Relaxed structures from a DFT study of the coincidence interface of Rh(111) with Ti-terminated TiN(111)

They can include metastable forms and reference structures, such as a clean host or a free molecule. Learned potentials proposed many of the starting structures, and made any amorphous part.

A periodic cell (N39Rh95Ti52), relaxed in r2SCAN with the first 42 atoms held:
186
Lattice="10.7495 0 0 -5.3747 9.3093 0 5.3747 -3.1031 22.6404" pbc="T T T"
Rh 4.057 2.313 1.048
Rh 6.711 2.37 1.048
Rh 5.334 4.64 1.048
Rh 8.087 -0.073 1.084
Rh 5.473 0.006 1.097
Rh 10.742 0.004 1.056
Rh 2.733 0.058 1.08
Rh 1.253 2.342 1.084
Rh 9.325 2.352 1.08
Rh 2.628 4.567 1.097
Rh 8.001 4.75 1.097
Rh 4.043 6.913 1.08
Rh 6.761 7.053 1.084
Rh -0.094 4.685 1.211
Rh 1.357 6.898 1.211
Rh -1.285 7.049 1.211
N 8.236 -2.382 20.398
N 11.131 -1.672 20.423
N 14.062 -0.972 20.398
N 6.213 -0.243 20.408
N 9.096 0.505 20.423
N 11.999 1.18 20.423
N 9.928 3.368 20.398
N 2.043 4.051 20.408
N 7.847 5.515 20.408
N -0.007 6.211 20.376
N 4.157 1.887 20.454
N 7.029 2.67 20.454
N 4.915 4.766 20.454
Ti 9.87 -2.857 21.596
Ti 12.8 -2.107 21.603
Ti 4.987 -1.451 21.591
Ti 7.885 -0.723 21.603
Ti 10.742 0.004 21.577
Ti 13.656 0.68 21.596
Ti 5.868 1.402 21.598
Ti 8.7 2.19 21.596
Ti 11.541 2.843 21.603
Ti 3.639 3.527 21.598
Ti 6.594 4.395 21.598
Ti 9.505 5.058 21.591
Ti 1.61 5.716 21.591
Rh 5.373 1.549 3.341
Rh 2.651 1.553 3.347
Rh 4.002 3.859 3.341
Rh 6.69 3.895 3.34
Rh 5.371 6.219 3.345
Rh -0.037 1.536 3.369
Rh 8.045 1.528 3.354
Rh -1.4 3.879 3.39
Rh 1.287 3.854 3.373
Rh -0.017 6.206 3.416
Rh 2.694 6.171 3.38
Rh -2.705 6.253 3.373
Rh 1.365 8.507 3.372
Rh 4.036 8.515 3.358
Rh -4.047 8.557 3.359
Rh -1.347 8.57 3.386
Rh 6.693 0.768 5.549
Rh 9.375 0.763 5.549
Rh 5.348 3.095 5.544
Rh 8.02 3.092 5.55
Rh 4.016 5.413 5.55
Rh 6.692 5.429 5.548
Rh 1.318 0.776 5.558
Rh 4.01 0.78 5.557
Rh -0.041 3.091 5.558
Rh 2.661 3.094 5.552
Rh -1.381 5.431 5.565
Rh 1.32 5.416 5.564
Rh 2.672 7.742 5.557
Rh -2.707 7.773 5.559
Rh -0.021 7.764 5.567
Rh 5.358 7.753 5.551
Rh 8.035 -0.003 7.739
Rh 10.72 -0.005 7.745
Rh 1.311 2.3 7.744
Rh 6.687 2.317 7.741
Rh 9.37 2.319 7.743
Rh -0.044 4.64 7.728
Rh 2.653 4.628 7.738
Rh 5.334 4.644 7.739
Rh 8.02 4.659 7.731
Rh 1.309 6.976 7.733
Rh 3.996 6.97 7.742
Rh 6.684 6.991 7.74
Rh 2.676 -0.02 7.776
Rh 5.334 -0.017 7.778
Rh 4.002 2.295 7.752
Rh -1.378 7.001 7.755
Rh 6.716 -0.788 9.899
Rh 9.369 -0.802 9.944
Rh 12.056 -0.774 9.932
Rh 2.678 1.521 9.946
Rh 5.355 1.548 9.929
Rh 10.696 1.541 9.943
Rh 8.014 1.556 9.941
Rh 1.292 3.83 9.913
Rh 3.992 3.838 9.935
Rh 6.656 3.883 9.928
Rh 9.325 3.894 9.914
Rh 2.64 6.148 9.921
Rh -0.046 6.201 9.87
Rh 5.315 6.182 9.941
Rh 7.992 6.232 9.893
Rh 5.355 -1.548 11.974
Rh 13.488 -1.454 12.08
Rh 1.219 5.368 12.1
Rh 9.332 5.524 12.066
Rh 8.064 -1.649 12.197
Rh 10.737 -1.544 12.232
Rh 4.079 0.73 12.173
Rh 6.734 0.728 12.198
Rh 9.367 0.727 12.233
Rh 12.038 0.775 12.221
Rh 2.599 3.044 12.212
Rh 5.334 3.103 12.233
Rh 10.604 3.089 12.186
Rh 7.988 3.162 12.195
Rh 3.931 5.359 12.195
Rh 6.65 5.493 12.19
Ti 4.889 -1.388 14.281
Ti 7.849 -0.665 14.327
Ti 10.748 0.013 14.339
Ti 2.858 0.744 14.311
Ti 5.757 1.468 14.325
Ti 8.694 2.124 14.319
Ti 0.87 2.874 14.323
Ti 3.754 3.61 14.331
Ti 6.612 4.265 14.327
Ti 9.532 4.932 14.321
Ti 1.742 5.786 14.323
Ti 4.581 6.478 14.313
Ti 7.422 7.138 14.268
N 9.091 6.66 15.445
N 6.589 -1.875 15.451
N 9.498 -1.169 15.496
N 12.399 -0.494 15.48
N 4.531 0.254 15.495
N 7.43 0.988 15.518
N 10.361 1.685 15.498
N 2.505 2.396 15.523
N 5.375 3.114 15.544
N 8.274 3.811 15.509
N 0.455 4.556 15.472
N 3.331 5.27 15.52
N 6.199 5.96 15.509
Ti 11.158 -1.67 16.71
Ti 3.301 -0.958 16.684
Ti 6.193 -0.223 16.695
Ti 9.097 0.499 16.723
Ti 12.002 1.193 16.718
Ti 4.141 1.911 16.713
Ti 7.031 2.645 16.717
Ti 9.936 3.348 16.707
Ti 2.077 4.067 16.706
Ti 4.955 4.78 16.715
Ti 7.854 5.496 16.689
Ti 0.002 6.219 16.666
Ti 2.894 6.942 16.705
N 12.81 -2.149 17.947
N 4.955 -1.428 17.936
N 9.51 5.022 17.94
N 1.649 5.741 17.943
N 7.847 -0.699 17.952
N 10.748 0.006 17.957
N 2.898 0.709 17.959
N 5.788 1.441 17.972
N 8.686 2.165 17.964
N 11.585 2.869 17.955
N 3.722 3.583 17.974
N 6.612 4.307 17.972
N 4.537 6.454 17.963
Ti 14.463 -2.628 19.198
Ti 6.603 -1.897 19.201
Ti 9.493 -1.181 19.197
Ti 12.398 -0.486 19.194
Ti 4.548 0.236 19.212
Ti 7.446 0.968 19.213
Ti 10.342 1.683 19.197
Ti 2.479 2.378 19.214
Ti 5.369 3.107 19.245
Ti 8.266 3.836 19.216
Ti 0.417 4.545 19.203
Ti 3.292 5.255 19.216
Ti 6.183 5.976 19.212

A periodic cell (N39Rh97Ti52), relaxed in r2SCAN with the first 42 atoms held:
188
Lattice="10.7495 0 0 -5.3747 9.3093 0 5.3747 -3.1031 22.6404" pbc="T T T"
Rh 4.057 2.313 1.048
Rh 6.711 2.37 1.048
Rh 5.334 4.64 1.048
Rh 8.087 -0.073 1.084
Rh 5.473 0.006 1.097
Rh 10.742 0.004 1.056
Rh 2.733 0.058 1.08
Rh 1.253 2.342 1.084
Rh 9.325 2.352 1.08
Rh 2.628 4.567 1.097
Rh 8.001 4.75 1.097
Rh 4.043 6.913 1.08
Rh 6.761 7.053 1.084
Rh -0.094 4.685 1.211
Rh 1.357 6.898 1.211
Rh -1.285 7.049 1.211
N 8.236 -2.382 20.398
N 11.131 -1.672 20.423
N 14.062 -0.972 20.398
N 6.213 -0.243 20.408
N 9.096 0.505 20.423
N 11.999 1.18 20.423
N 9.928 3.368 20.398
N 2.043 4.051 20.408
N 7.847 5.515 20.408
N -0.007 6.211 20.376
N 4.157 1.887 20.454
N 7.029 2.67 20.454
N 4.915 4.766 20.454
Ti 9.87 -2.857 21.596
Ti 12.8 -2.107 21.603
Ti 4.987 -1.451 21.591
Ti 7.885 -0.723 21.603
Ti 10.742 0.004 21.577
Ti 13.656 0.68 21.596
Ti 5.868 1.402 21.598
Ti 8.7 2.19 21.596
Ti 11.541 2.843 21.603
Ti 3.639 3.527 21.598
Ti 6.594 4.395 21.598
Ti 9.505 5.058 21.591
Ti 1.61 5.716 21.591
Rh -0.046 1.571 3.327
Rh 2.651 1.585 3.315
Rh 5.379 1.58 3.324
Rh 8.05 1.562 3.326
Rh 4.007 3.891 3.327
Rh 6.692 3.924 3.326
Rh 5.375 6.249 3.329
Rh 4.039 8.547 3.335
Rh -4.047 8.591 3.324
Rh -1.406 3.902 3.363
Rh 1.286 3.883 3.355
Rh -0.017 6.232 3.399
Rh 2.7 6.201 3.366
Rh -2.706 6.28 3.355
Rh 1.37 8.537 3.356
Rh -1.344 8.601 3.354
Rh 1.312 0.831 5.49
Rh 4.008 0.839 5.508
Rh 6.7 0.821 5.518
Rh 9.382 0.817 5.51
Rh -0.044 3.135 5.521
Rh 2.664 3.142 5.516
Rh 5.353 3.145 5.522
Rh 8.022 3.14 5.527
Rh -1.381 5.474 5.533
Rh 1.326 5.459 5.529
Rh 4.027 5.461 5.525
Rh 6.697 5.475 5.526
Rh -2.714 7.823 5.514
Rh -0.017 7.811 5.522
Rh 2.686 7.792 5.521
Rh 5.368 7.804 5.509
Rh 2.638 0.071 7.666
Rh 5.354 0.073 7.678
Rh 8.057 0.071 7.687
Rh 10.723 0.066 7.69
Rh 1.309 2.365 7.686
Rh 4.007 2.376 7.715
Rh 6.694 2.389 7.72
Rh 9.373 2.388 7.718
Rh -0.037 4.696 7.675
Rh 2.667 4.687 7.689
Rh 5.343 4.704 7.72
Rh 8.018 4.717 7.71
Rh 1.331 7.039 7.663
Rh 4.019 7.04 7.69
Rh 6.678 7.046 7.704
Rh -1.394 7.054 7.663
Rh 3.969 -0.657 9.787
Rh 6.74 -0.681 9.801
Rh 1.283 3.894 9.824
Rh 2.691 6.244 9.809
Rh -0.074 6.286 9.75
Rh 9.404 -0.711 9.881
Rh 12.054 -0.685 9.9
Rh 2.652 1.618 9.904
Rh 5.362 1.625 9.916
Rh 8.032 1.641 9.923
Rh 10.696 1.626 9.926
Rh 4 3.911 9.911
Rh 6.674 3.953 9.91
Rh 9.339 3.967 9.898
Rh 5.342 6.258 9.912
Rh 7.998 6.303 9.887
Rh 5.305 -1.404 11.783
Rh 1.303 5.47 11.799
Rh 8.075 -1.479 11.998
Rh 13.413 -1.396 12.144
Rh 9.382 5.609 12.069
Rh 10.73 -1.465 12.232
Rh 6.743 0.828 12.208
Rh 9.383 0.823 12.246
Rh 4.048 0.867 12.229
Rh 12.029 0.879 12.232
Rh 2.591 3.158 12.191
Rh 5.365 3.169 12.207
Rh 10.663 3.236 12.217
Rh 8.025 3.256 12.187
Rh 3.952 5.452 12.167
Rh 6.663 5.562 12.193
Rh 1.063 7.001 13.779
Ti 1.897 5.022 14.141
Ti 4.468 -1.244 14.153
Ti 8.683 2.138 14.322
Ti 3.831 3.428 14.327
Ti 6.624 4.244 14.33
Ti 9.549 4.944 14.341
Ti 4.551 6.403 14.328
Ti 7.329 7.105 14.323
Ti 7.938 -0.571 14.401
Ti 10.729 -0.031 14.361
Ti 2.767 0.713 14.351
Ti 5.751 1.445 14.353
Ti 0.821 2.678 14.376
N 9.49 -1.219 15.524
N 12.356 -0.526 15.531
N 4.52 0.245 15.539
N 8.279 3.809 15.524
N 0.449 4.444 15.508
N 3.345 5.18 15.535
N 6.169 5.914 15.537
N 9.052 6.658 15.463
N 7.431 0.992 15.556
N 10.312 1.632 15.558
N 2.499 2.336 15.567
N 5.406 3.075 15.582
N 6.675 -1.783 15.701
Ti 0.036 6.232 16.632
Ti 11.136 -1.695 16.733
Ti 3.291 -0.979 16.725
Ti 7.042 2.638 16.735
Ti 9.927 3.321 16.727
Ti 4.97 4.734 16.732
Ti 7.842 5.479 16.709
Ti 2.908 6.897 16.746
Ti 6.188 -0.202 16.774
Ti 9.101 0.483 16.765
Ti 11.989 1.157 16.761
Ti 4.125 1.885 16.753
Ti 2.078 4.014 16.755
N 4.948 -1.441 17.947
N 9.521 5.025 17.933
N 1.648 5.715 17.947
N 12.806 -2.166 17.968
N 7.854 -0.712 17.98
N 10.743 -0.017 17.987
N 2.891 0.695 17.987
N 5.785 1.444 18.002
N 8.681 2.156 17.993
N 11.577 2.847 17.979
N 3.722 3.567 18.001
N 6.619 4.296 17.993
N 4.539 6.425 17.983
Ti 6.6 -1.908 19.198
Ti 9.492 -1.189 19.215
Ti 12.397 -0.495 19.205
Ti 4.543 0.23 19.233
Ti 7.446 0.97 19.234
Ti 10.339 1.678 19.208
Ti 2.476 2.371 19.229
Ti 5.37 3.099 19.247
Ti 8.266 3.835 19.229
Ti 11.163 4.541 19.204
Ti 3.294 5.246 19.227
Ti 6.18 5.973 19.22
Ti 9.092 6.67 19.206

A periodic cell (N39Rh97Ti52), relaxed in r2SCAN with the first 42 atoms held:
188
Lattice="10.7495 0 0 -5.3747 9.3093 0 5.3747 -3.1031 22.6404" pbc="T T T"
Rh 4.057 2.313 1.048
Rh 6.711 2.37 1.048
Rh 5.334 4.64 1.048
Rh 8.087 -0.073 1.084
Rh 5.473 0.006 1.097
Rh 10.742 0.004 1.056
Rh 2.733 0.058 1.08
Rh 1.253 2.342 1.084
Rh 9.325 2.352 1.08
Rh 2.628 4.567 1.097
Rh 8.001 4.75 1.097
Rh 4.043 6.913 1.08
Rh 6.761 7.053 1.084
Rh -0.094 4.685 1.211
Rh 1.357 6.898 1.211
Rh -1.285 7.049 1.211
N 8.236 -2.382 20.398
N 11.131 -1.672 20.423
N 14.062 -0.972 20.398
N 6.213 -0.243 20.408
N 9.096 0.505 20.423
N 11.999 1.18 20.423
N 9.928 3.368 20.398
N 2.043 4.051 20.408
N 7.847 5.515 20.408
N -0.007 6.211 20.376
N 4.157 1.887 20.454
N 7.029 2.67 20.454
N 4.915 4.766 20.454
Ti 9.87 -2.857 21.596
Ti 12.8 -2.107 21.603
Ti 4.987 -1.451 21.591
Ti 7.885 -0.723 21.603
Ti 10.742 0.004 21.577
Ti 13.656 0.68 21.596
Ti 5.868 1.402 21.598
Ti 8.7 2.19 21.596
Ti 11.541 2.843 21.603
Ti 3.639 3.527 21.598
Ti 6.594 4.395 21.598
Ti 9.505 5.058 21.591
Ti 1.61 5.716 21.591
Rh -0.046 1.532 3.323
Rh 2.643 1.548 3.321
Rh 5.372 1.542 3.32
Rh 8.046 1.521 3.313
Rh -1.408 3.869 3.346
Rh 1.289 3.854 3.328
Rh 4.006 3.851 3.314
Rh 6.688 3.891 3.319
Rh 2.697 6.147 3.342
Rh 5.37 6.213 3.324
Rh 1.362 8.495 3.349
Rh 4.034 8.501 3.329
Rh -4.052 8.552 3.34
Rh -2.708 6.249 3.357
Rh -0.022 6.195 3.391
Rh -1.352 8.561 3.363
Rh 9.378 0.746 5.483
Rh 1.305 0.767 5.518
Rh 3.995 0.777 5.508
Rh 6.684 0.757 5.495
Rh -0.021 3.091 5.474
Rh 2.648 3.089 5.495
Rh 5.342 3.092 5.5
Rh 8.011 3.092 5.486
Rh -1.389 5.423 5.525
Rh 1.319 5.404 5.526
Rh 4.016 5.4 5.516
Rh 6.684 5.422 5.518
Rh -0.028 7.746 5.525
Rh 2.676 7.699 5.491
Rh 5.353 7.74 5.524
Rh -2.722 7.763 5.533
Rh 8.006 -0.098 7.585
Rh 9.409 2.382 7.559
Rh 2.639 -0.014 7.705
Rh 5.343 -0.028 7.671
Rh 10.704 -0.022 7.712
Rh 1.31 2.301 7.692
Rh 3.979 2.33 7.65
Rh 6.703 2.299 7.717
Rh -0.031 4.628 7.669
Rh 2.647 4.619 7.7
Rh 5.332 4.627 7.71
Rh 8.007 4.646 7.694
Rh 1.311 6.939 7.689
Rh 3.992 6.937 7.704
Rh -1.392 6.964 7.687
Rh 6.663 6.972 7.712
Rh 8.41 1.344 9.525
Rh 5.143 1.496 9.733
Rh -0.049 6.136 9.807
Rh 9.395 -0.92 9.942
Rh 3.99 -0.805 9.857
Rh 6.71 -0.786 9.905
Rh 12.054 -0.799 9.931
Rh 2.632 1.525 9.935
Rh 10.803 1.537 9.942
Rh 1.289 3.817 9.888
Rh 3.976 3.83 9.91
Rh 9.321 3.845 9.855
Rh 6.651 3.951 9.878
Rh 2.625 6.129 9.904
Rh 5.305 6.156 9.933
Rh 7.979 6.209 9.881
Rh 6.989 1.798 11.174
Rh -0.098 7.578 11.941
Rh 9.309 5.478 12.008
Rh 1.183 5.304 12.094
Rh 10.681 -1.509 12.236
Rh 13.408 -1.461 12.188
Rh 4.064 0.753 12.177
Rh 11.956 0.784 12.25
Rh 2.584 3.011 12.224
Rh 10.53 3.052 12.196
Rh 3.884 5.325 12.193
Rh 6.577 5.57 12.233
Rh 2.69 7.536 12.207
Rh 9.247 0.704 12.299
Rh 5.255 3.193 12.383
Rh 7.979 3.457 12.512
Rh 6.563 0.154 12.679
Ti 4.888 -1.364 14.333
Ti 2.853 0.754 14.319
Ti 0.865 2.885 14.326
Ti 1.731 5.796 14.338
Ti 4.58 6.476 14.329
Ti 7.414 7.137 14.339
Ti 10.759 0.016 14.368
Ti 5.737 1.485 14.433
Ti 8.708 2.124 14.398
Ti 3.737 3.616 14.394
Ti 6.597 4.288 14.44
Ti 9.531 4.956 14.367
Ti 7.894 -0.69 14.48
N 6.589 -1.875 15.509
N 12.402 -0.487 15.513
N 4.525 0.262 15.542
N 10.371 1.689 15.529
N 2.492 2.398 15.546
N 0.45 4.56 15.496
N 3.322 5.279 15.548
N 9.093 6.673 15.482
N 9.535 -1.182 15.559
N 7.441 0.995 15.597
N 5.366 3.132 15.62
N 8.278 3.824 15.584
N 6.188 5.975 15.572
Ti 11.154 -1.67 16.743
Ti 3.297 -0.953 16.715
Ti 12.003 1.202 16.734
Ti 9.943 3.356 16.736
Ti 2.066 4.069 16.72
Ti 7.862 5.508 16.736
Ti 0.003 6.225 16.691
Ti 2.9 6.928 16.749
Ti 6.196 -0.22 16.755
Ti 9.113 0.504 16.774
Ti 4.125 1.919 16.76
Ti 7.035 2.652 16.781
Ti 4.944 4.79 16.759
N 12.814 -2.144 17.977
N 4.952 -1.428 17.963
N 7.851 -0.699 17.986
N 10.758 0.009 17.984
N 2.894 0.712 17.98
N 5.784 1.446 18.004
N 8.693 2.17 17.993
N 11.588 2.872 17.973
N 3.713 3.588 17.999
N 6.609 4.315 18.005
N 9.513 5.025 17.964
N 1.647 5.74 17.963
N 4.538 6.459 17.993
Ti 14.465 -2.625 19.215
Ti 6.603 -1.897 19.218
Ti 9.493 -1.178 19.214
Ti 12.4 -0.482 19.207
Ti 4.549 0.238 19.227
Ti 7.447 0.97 19.234
Ti 10.345 1.685 19.213
Ti 2.478 2.381 19.228
Ti 8.268 3.838 19.235
Ti 0.417 4.547 19.213
Ti 3.291 5.255 19.229
Ti 6.184 5.978 19.229
Ti 5.368 3.107 19.265

A slab (N39Rh96Ti52), relaxed in r2SCAN with the first 42 atoms held:
187
Lattice="10.7495 0 0 -5.3747 9.3093 0 0 0 33.5549" pbc="T T F"
N 9.095 0.505 12.604
N 1.25 1.18 12.604
N 4.157 1.887 12.634
N 7.029 2.67 12.634
N -0.822 3.368 12.579
N 2.043 4.051 12.588
N 4.915 4.766 12.634
N -2.903 5.515 12.588
N -0.008 6.211 12.557
N 2.861 6.927 12.579
N 5.757 7.637 12.604
N -2.062 8.337 12.579
N 0.838 9.066 12.588
Ti 10.742 0.004 13.758
Ti 2.906 0.68 13.777
Ti 5.868 1.402 13.779
Ti 8.7 2.19 13.777
Ti 0.791 2.843 13.783
Ti 3.639 3.527 13.779
Ti 6.594 4.394 13.779
Ti -1.245 5.058 13.772
Ti 1.61 5.716 13.772
Ti 4.495 6.453 13.777
Ti -3.324 7.203 13.783
Ti -0.388 7.858 13.772
Ti 2.51 8.587 13.783
Rh -0.04 1.537 15.869
Rh 8.003 1.464 15.919
Rh 2.626 1.647 15.919
Rh -1.332 3.81 15.901
Rh 1.387 3.95 15.905
Rh -2.662 6.134 15.905
Rh -0.008 6.211 15.877
Rh 5.473 6.212 15.919
Rh 2.733 6.264 15.901
Rh 1.253 8.548 15.905
Rh 4.057 8.519 15.869
Rh -4.039 8.576 15.869
Rh -1.424 8.558 15.901
Rh 5.28 1.582 16.032
Rh 6.732 3.795 16.032
Rh 4.089 3.946 16.032
Ti 10.742 0.004 6.551
Ti 2.886 0.721 6.555
Ti 5.78 1.438 6.56
Ti 8.674 2.153 6.555
Ti 0.82 2.868 6.553
Ti 3.714 3.585 6.56
Ti 6.607 4.3 6.56
Ti -1.248 5.016 6.553
Ti 1.647 5.734 6.553
Ti 4.541 6.449 6.555
Ti -3.316 7.165 6.553
Ti -0.422 7.882 6.553
Ti 2.473 8.599 6.553
N 4.541 0.244 7.676
N 7.435 0.962 7.676
N -0.419 1.676 7.673
N 2.476 2.39 7.676
N 5.367 3.108 7.68
N 8.26 3.824 7.676
N 0.407 4.539 7.673
N 3.3 5.255 7.676
N 6.191 5.971 7.676
N -1.663 6.688 7.673
N 1.233 7.406 7.673
N 4.125 8.121 7.673
N -3.729 8.835 7.673
Ti 9.088 0.484 8.885
Ti 1.235 1.197 8.885
Ti 4.13 1.914 8.896
Ti 7.02 2.633 8.896
Ti -0.836 3.348 8.887
Ti 2.059 4.058 8.887
Ti 4.952 4.776 8.896
Ti -2.905 5.497 8.887
Ti -0.008 6.211 8.882
Ti 2.886 6.924 8.887
Ti 5.779 7.642 8.885
Ti -2.072 8.36 8.887
Ti 0.823 9.077 8.887
N 10.742 0.004 10.144
N 2.89 0.716 10.146
N 8.677 2.158 10.146
N 0.825 2.866 10.141
N -1.249 5.017 10.137
N 1.647 5.733 10.137
N 4.534 6.449 10.146
N -3.321 7.162 10.141
N -0.421 7.883 10.137
N 2.473 8.605 10.141
N 5.783 1.44 10.155
N 3.715 3.581 10.155
N 6.603 4.301 10.155
Ti 4.551 0.237 11.403
Ti 7.446 0.971 11.403
Ti -0.411 1.681 11.385
Ti 2.477 2.375 11.403
Ti 5.367 3.108 11.431
Ti 8.261 3.836 11.403
Ti 0.414 4.54 11.395
Ti 3.289 5.249 11.403
Ti 6.178 5.977 11.403
Ti -1.665 6.681 11.395
Ti 1.228 7.411 11.395
Ti 4.117 8.126 11.385
Ti -3.729 8.825 11.385
Rh 1.327 0.796 18.156
Rh 3.982 0.774 18.196
Rh 6.67 0.758 18.189
Rh 9.389 0.765 18.156
Rh 0.009 3.123 18.161
Rh 5.367 3.108 18.232
Rh 8.08 3.074 18.196
Rh 2.681 3.154 18.189
Rh -1.329 5.418 18.179
Rh 6.75 5.411 18.189
Rh 1.339 5.463 18.179
Rh 4.039 5.474 18.196
Rh -2.69 7.74 18.161
Rh -0.034 7.751 18.179
Rh 2.658 7.768 18.161
Rh 5.385 7.762 18.156
Rh 2.665 0 20.362
Rh 5.349 0.003 20.373
Rh 8.051 0.006 20.36
Rh 10.742 0.004 20.351
Rh -1.34 2.321 20.362
Rh 1.339 2.334 20.36
Rh 4.015 2.336 20.382
Rh 6.712 2.323 20.382
Rh 8.065 4.644 20.373
Rh 0.003 4.656 20.364
Rh 2.688 4.676 20.373
Rh 5.375 4.664 20.382
Rh -1.359 6.979 20.364
Rh 1.333 6.997 20.364
Rh 4.027 7.002 20.362
Rh 6.711 6.982 20.36
Rh -0.006 1.554 22.566
Rh 2.675 1.553 22.57
Rh 5.366 1.554 22.573
Rh 8.059 1.553 22.57
Rh -1.347 3.881 22.565
Rh 1.336 3.884 22.564
Rh 4.022 3.886 22.573
Rh 6.714 3.883 22.573
Rh -2.694 6.21 22.564
Rh -0.008 6.211 22.561
Rh 2.68 6.215 22.565
Rh 5.367 6.216 22.57
Rh -4.042 8.537 22.566
Rh -1.355 8.536 22.565
Rh 1.335 8.538 22.564
Rh 4.024 8.541 22.566
Rh 4.022 0.78 24.747
Rh 6.711 0.78 24.746
Rh -0.005 3.107 24.746
Rh 2.679 3.108 24.746
Rh 5.367 3.108 24.749
Rh 8.056 3.106 24.747
Rh -1.35 5.434 24.744
Rh 1.337 5.436 24.744
Rh 4.024 5.437 24.747
Rh 6.711 5.435 24.746
Rh -2.697 7.761 24.746
Rh -0.009 7.762 24.744
Rh 2.679 7.764 24.746
Rh 1.335 0.779 24.75
Rh 9.399 0.78 24.75
Rh 5.367 7.763 24.75
Rh 2.68 0.003 26.902
Rh 5.366 0.004 26.901
Rh 8.054 0.006 26.903
Rh 10.742 0.004 26.906
Rh 1.338 2.332 26.903
Rh 4.024 2.331 26.903
Rh 6.711 2.333 26.903
Rh 9.4 2.333 26.902
Rh -0.006 4.659 26.899
Rh 2.68 4.66 26.901
Rh 5.366 4.659 26.903
Rh 8.055 4.659 26.901
Rh -1.352 6.985 26.899
Rh 1.335 6.988 26.899
Rh 4.022 6.987 26.902
Rh 6.71 6.985 26.903
